Relaxed structures: amorphous Zr74N26

A learned potential made each cell by melting and quenching, and DFT then relaxed it at 0 K.

A cell of the glass, with its volume free (26 N and 74 Zr atoms), relaxed in r2SCAN:
100
Lattice="12.2401 0 0 0 12.2401 0 0 0 12.2401" pbc="T T T"
N 4.984 4.912 0.297
Zr 3.55 10.847 0.377
Zr 3.127 3.422 0.618
Zr 6.29 3.346 0.911
Zr 12.176 3.684 1
Zr 10.903 0.53 1.145
Zr 8.103 8.05 1.136
Zr 11.462 7.296 1.37
Zr 5.071 8.822 1.387
Zr 8.153 0.928 1.482
Zr 1.526 0.674 1.65
Zr 2.057 8.559 1.59
N 10.037 8.983 1.728
N 1.712 10.692 1.661
N 3.692 7.075 1.927
N 6.934 9.795 1.878
N 6.083 1.476 2.027
Zr 8.734 5.124 2.108
Zr 5.683 6.028 2.298
Zr 11.891 10.24 2.416
N 12.093 1.922 2.495
Zr 2.061 5.614 2.632
Zr 8.795 10.549 2.746
Zr 6.035 11.646 2.848
Zr 4.082 1.685 3.025
N 7.816 6.906 3.052
Zr 10.177 2.49 3.388
Zr 3.089 10.769 3.638
Zr 7.146 2.817 3.699
Zr 9.669 7.934 3.746
N 2.046 0.797 3.805
Zr 11.078 5.434 3.912
Zr 6.594 8.593 3.913
Zr 1.268 3.056 3.98
Zr 3.671 7.579 4.128
Zr 0.564 8.112 4.116
N 9.083 4.166 4.216
Zr 12.215 0.421 4.388
N 7.308 10.716 4.527
N 4.571 0.068 4.588
Zr 4.663 4.573 4.621
N 5.622 6.633 4.696
N 2.522 4.885 4.761
Zr 8.426 0.308 5.062
Zr 7.723 5.7 5.051
N 4.437 9.2 5.257
N 6.511 3.847 5.595
Zr 2.66 0.553 5.866
Zr 5.53 1.724 5.852
Zr 1.172 6.128 5.888
Zr 5.557 10.892 5.879
Zr 10.871 3.854 6.081
Zr 8.534 9.662 6.172
Zr 11.81 10.125 6.311
N 0.502 0.108 6.514
Zr 8.176 2.907 6.739
Zr 10.317 7.161 6.704
Zr 5.517 7.696 6.718
Zr 2.882 3.711 6.771
Zr 2.753 9.144 6.817
Zr 10.586 0.737 7.092
Zr 0.726 2.25 7.54
Zr 5.71 4.428 7.586
N 10.19 9.191 7.639
N 6.43 2.175 7.922
N 1.059 9.558 8.04
Zr 7.323 0.14 8.19
N 4.059 8.404 8.417
Zr 1.206 11.571 8.438
Zr 11.949 5.395 8.617
Zr 8.353 5.588 8.583
Zr 2.925 6.32 8.554
Zr 4.377 1.691 8.711
N 10.174 6.828 8.95
Zr 10.187 10.906 8.944
Zr 11.827 8.425 9.119
Zr 4.694 10.675 9.101
Zr 10.45 2.968 9.301
Zr 8.576 8.572 9.374
N 6.463 5.133 9.6
Zr 5.591 7.321 9.659
Zr 7.204 2.971 9.819
Zr 2.589 8.99 10.027
Zr 1.428 3.395 10.285
N 8.477 10.697 10.273
Zr 4.585 4.269 10.395
Zr 11.874 0.902 10.641
Zr 2.494 0.506 10.844
Zr 8.795 0.565 10.848
N 3.479 2.43 10.809
N 11.735 4.481 10.773
Zr 10.214 6.1 11.035
Zr 0.947 6.279 11.268
Zr 7.037 5.746 11.622
Zr 0.62 10.495 11.789
Zr 6.984 10.45 11.8
Zr 5.221 1.137 11.923
Zr 10.054 9.909 11.946
Zr 9.463 3.192 12.129
Zr 3.737 6.547 12.08

A cell of the glass, with its volume free (26 N and 74 Zr atoms), relaxed in r2SCAN:
100
Lattice="12.2475 0 0 0 12.2475 0 0 0 12.2475" pbc="T T T"
N 6.692 7.979 0.073
N 9.703 6.547 0.394
Zr 9.245 10.906 0.389
N 7.13 10.986 0.816
Zr 1.63 7.835 0.94
Zr 12.219 10.619 0.891
Zr 10.105 1.682 1.179
Zr 4.685 7.74 1.173
Zr 1.285 1.488 1.344
Zr 7.495 6.264 1.288
Zr 5.032 11.047 1.365
N 3.066 6.075 1.495
Zr 10.698 8.128 1.572
Zr 4.405 1.622 1.703
Zr 1.369 4.688 1.82
Zr 7.59 3.158 1.985
Zr 4.792 4.645 2.029
Zr 10.27 5.089 2.094
Zr 7.243 9.139 2.073
Zr 2.511 11.049 2.168
N 2.918 8.678 2.535
Zr 7.365 12.168 2.878
N 9.635 3.063 2.957
N 2.68 0.778 3.174
N 5.965 10.566 3.448
Zr 9.988 10.297 3.524
Zr 0.948 9.169 3.611
Zr 2.889 6.448 3.679
N 11.117 8.38 3.803
Zr 11.712 3.483 3.96
Zr 6.103 6.819 4.015
Zr 2.549 2.705 4.093
N 1.354 4.806 4.116
Zr 4.324 9.252 4.071
Zr 11.984 12.197 4.219
Zr 12.098 6.459 4.273
Zr 4.64 12.239 4.258
Zr 8.221 4.433 4.449
N 10.292 5.327 4.353
Zr 9.215 7.346 4.378
Zr 9.413 1.518 4.476
Zr 6.336 2.09 4.9
Zr 7.16 9.733 5.115
Zr 4.86 4.417 5.36
Zr 2.212 11.74 5.39
N 9.206 9.205 5.623
N 5.819 8.232 5.814
Zr 11.375 8.971 6.031
N 11.036 0.511 6.148
Zr 0.466 1.927 6.354
Zr 1.731 4.947 6.4
Zr 9.504 11.214 6.41
Zr 10.005 4.812 6.543
Zr 4.08 7.107 6.509
Zr 1.838 8.677 6.796
Zr 6.82 6.244 7.045
Zr 6.585 12.192 7.05
N 1.977 0.593 7.277
Zr 3.896 1.957 7.279
Zr 9.959 1.622 7.611
Zr 8.931 8.355 7.736
N 3.741 9.045 7.808
Zr 0.056 11.464 7.793
Zr 7.051 3.135 7.932
Zr 5.85 9.221 7.935
N 2.557 6.344 7.976
Zr 11.704 6.964 8.172
Zr 3.19 11.148 8.286
N 9.294 3.512 8.361
Zr 4.411 4.804 8.627
Zr 11.512 3.96 8.839
N 6.61 5.096 8.989
Zr 1.436 1.614 9.18
N 5.061 2.769 9.243
Zr 8.812 5.517 9.239
N 10.037 7.426 9.545
Zr 8.57 11.618 9.54
Zr 1.613 5.247 9.614
Zr 3.386 7.863 9.582
N 1.335 11.614 9.641
Zr 5.483 0.703 9.71
Zr 10.742 9.487 10.109
Zr 9.149 2.324 10.31
Zr 6.096 6.749 10.429
Zr 1.087 9.582 10.386
Zr 11.584 0.306 10.887
Zr 3.383 2.706 10.99
Zr 6.326 3.714 10.981
Zr 11.453 6.649 11.227
Zr 8.621 7.978 11.247
Zr 6.206 9.934 11.242
N 1.338 1.58 11.401
Zr 2.702 11.965 11.376
N 9.328 0.453 11.466
Zr 0.028 3.338 11.607
Zr 3.475 5.568 11.67
Zr 9.183 4.558 11.869
N 12.106 8.591 12.05
Zr 7.134 0.781 12.179
N 8.078 2.731 12.223

A cell of the glass, with its volume free (26 N and 74 Zr atoms), relaxed in r2SCAN:
100
Lattice="12.2502 0 0 0 12.2502 0 0 0 12.2502" pbc="T T T"
Zr 7.25 8.288 0.187
Zr 5.654 1.92 0.486
Zr 0.439 7.202 0.719
Zr 0.162 1.54 0.817
Zr 7.507 4.784 0.809
N 1.747 3.263 1.011
N 8.713 6.702 1.113
Zr 2.854 5.166 1.175
Zr 9.129 2.235 1.278
Zr 4.734 7.288 1.498
Zr 9.941 8.505 1.477
Zr 4.604 10.653 1.694
N 8.304 0.043 1.814
N 11.331 3.322 1.795
Zr 3.096 1.845 2.037
N 7.008 2.936 2.069
Zr 10.263 5.203 2.055
N 6.123 8.758 2.132
Zr 7.618 10.282 2.605
Zr 10.247 11.852 2.592
Zr 2.275 8.652 2.724
Zr 5.208 4.041 2.956
Zr 1.057 4.087 2.998
Zr 7.432 6.924 3.024
Zr 1.453 11.535 2.955
Zr 6.749 0.926 3.065
N 9.701 9.865 3.159
N 5.859 11.204 3.605
N 3.247 10.293 3.652
Zr 10.905 2.541 3.875
Zr 8.074 3.712 3.947
Zr 11.711 9.406 3.864
Zr 5.084 9.139 4.127
Zr 0.177 6.711 4.174
Zr 3.531 6.455 4.312
Zr 4.016 12.158 4.535
Zr 1.521 1.773 4.661
N 1.631 5.395 4.976
N 10.681 7.748 5.046
Zr 8.919 8.907 5.049
Zr 9.845 5.73 5.343
N 1.831 12.011 5.292
Zr 8.8 1.051 5.437
Zr 3.265 4.023 5.539
Zr 11.886 11.788 5.648
N 9.882 3.259 5.731
Zr 6.919 11.116 5.722
Zr 6.532 5.573 5.817
Zr 2.047 9.876 5.847
Zr 5.816 2.01 6.148
Zr 0.155 4.112 6.053
Zr 5.967 8.445 6.944
Zr 11.539 8.434 6.899
N 7.946 9.309 7.044
Zr 1.632 6.769 7.07
Zr 2.299 0.482 7.433
Zr 8.459 3.605 7.421
Zr 10.828 1.793 7.534
Zr 4.264 6.26 7.62
Zr 9.611 10.775 7.584
Zr 4.886 11.374 7.59
N 1.115 8.94 7.883
N 0.095 3.297 8.104
Zr 9.08 7.556 8.079
Zr 2.316 3.641 8.276
Zr 5.521 3.939 8.409
Zr 7.6 0.652 8.531
Zr 2.919 9.482 8.918
N 5.099 9.579 8.907
Zr 0.186 11.068 8.852
Zr 11.817 5.256 8.972
N 9.202 2.136 9.112
Zr 7.256 9.892 9.059
N 2.509 1.692 9.431
Zr 4.685 1.529 9.546
N 4.93 5.886 9.638
Zr 7.298 5.955 9.58
N 8.727 11.333 9.694
Zr 0.398 2.028 9.884
Zr 0.249 8.203 9.978
Zr 5.112 7.895 10.282
Zr 10.212 0.489 10.447
Zr 2.379 6.084 10.435
Zr 9.785 3.744 10.487
Zr 7.412 2.704 10.559
Zr 9.758 9.511 10.581
N 1.407 10.049 10.589
N 6.37 0.755 10.825
Zr 5.194 11.127 10.805
N 0.087 6.209 10.905
Zr 2.345 12.111 10.872
N 0.09 0.221 11.096
Zr 2.706 2.91 11.367
Zr 5.065 4.714 11.41
Zr 10.032 6.576 11.468
N 11.214 8.521 11.896
Zr 2.751 8.953 11.916
Zr 7.883 11.797 11.981
Zr 0.054 4.368 12.115
Zr 12.161 10.535 12.16

A cell of the glass, with its volume free (26 N and 74 Zr atoms), relaxed in r2SCAN:
100
Lattice="12.2611 0 0 0 12.2611 0 0 0 12.2611" pbc="T T T"
Zr 8.938 10.545 0.12
Zr 3.871 7.077 0.234
Zr 7.418 7.397 0.23
Zr 2.306 1.044 0.355
Zr 3.19 10.12 0.428
Zr 5.405 4.919 0.529
Zr 8.069 4.254 0.945
Zr 6.191 11.497 0.911
N 0.179 5.222 0.978
Zr 10.447 6.188 1.022
Zr 2.24 4.416 1.076
Zr 0.165 10.761 1.068
Zr 5.43 2.197 1.243
Zr 11.694 1.334 1.25
Zr 1.05 7.325 1.495
N 3.1 8.322 1.835
N 2.188 11.425 1.83
Zr 5.056 9.027 2.623
Zr 9.705 2.747 2.656
Zr 6.775 6.434 2.811
Zr 10.961 8.64 3.022
Zr 7.939 9.629 2.955
Zr 4.013 11.987 2.982
Zr 2.91 2.547 3.144
Zr 0.052 4.386 3.121
N 6.09 10.986 3.097
N 12.033 10.528 3.234
Zr 10.056 11.792 3.155
Zr 3.525 6.419 3.31
Zr 1.939 9.551 3.303
Zr 7.068 0.761 3.439
N 5.125 1.854 3.367
Zr 0.961 0.19 3.509
Zr 9.667 5.838 3.95
Zr 5.676 3.888 4.054
N 9.027 1.401 4.258
N 10.628 3.814 4.475
N 2.792 0.861 4.587
Zr 0.932 7.09 5.005
Zr 11.093 1.642 5.076
Zr 8.551 3.527 5.223
Zr 7.03 7.694 5.198
Zr 2.827 4.277 5.333
Zr 6.025 10.689 5.289
Zr 11.952 10.395 5.381
Zr 4.621 1.557 5.524
N 1.66 9.268 5.512
N 3.006 6.376 5.711
Zr 3.714 8.43 5.699
N 0.435 0.156 5.788
Zr 8.906 10.055 5.933
Zr 2.563 11.357 5.962
Zr 8.389 0.606 6.223
N 4.959 3.668 6.205
Zr 1.535 2.011 6.294
Zr 10.476 7.66 6.293
Zr 11.385 4.542 6.476
Zr 4.942 5.712 6.825
N 0.087 6.627 6.92
N 7.385 11.107 7.17
Zr 6.762 2.962 7.395
Zr 8.469 5.712 7.593
Zr 1.184 8.889 7.687
Zr 11.869 0.163 7.802
Zr 1.908 5.627 7.781
Zr 6.799 8.975 7.823
Zr 5.75 0.03 8.004
Zr 3.884 3.003 8.202
Zr 4.053 9.82 8.287
N 10.186 4.795 8.493
Zr 10.784 9.723 8.562
N 4.056 5.343 8.781
Zr 9.769 2.76 8.905
Zr 11.451 6.634 8.951
N 5.717 1.978 9.068
N 0.419 10.784 9.169
N 1.357 7.231 9.33
Zr 8.382 11.48 9.399
Zr 2.229 12.004 9.422
Zr 3.447 7.308 9.631
N 4.426 11.459 9.596
Zr 0.935 2.644 9.671
Zr 6.173 6.124 9.788
Zr 8.629 8.264 9.893
N 2.85 1.851 10.275
Zr 6.853 3.257 10.447
N 9.81 10.191 10.445
Zr 9.203 5.357 10.592
Zr 1.104 9.174 10.556
Zr 4.778 0.944 10.731
Zr 3.446 4.211 10.666
Zr 5.885 9.915 10.671
Zr 11.359 11.854 10.711
N 9.096 3.207 11.083
Zr 0.887 5.93 11.127
N 7.297 11.625 11.286
N 7.178 5.306 11.492
Zr 10.955 8.577 11.691
Zr 8.544 1.343 12.039
Zr 11.156 3.528 12.159
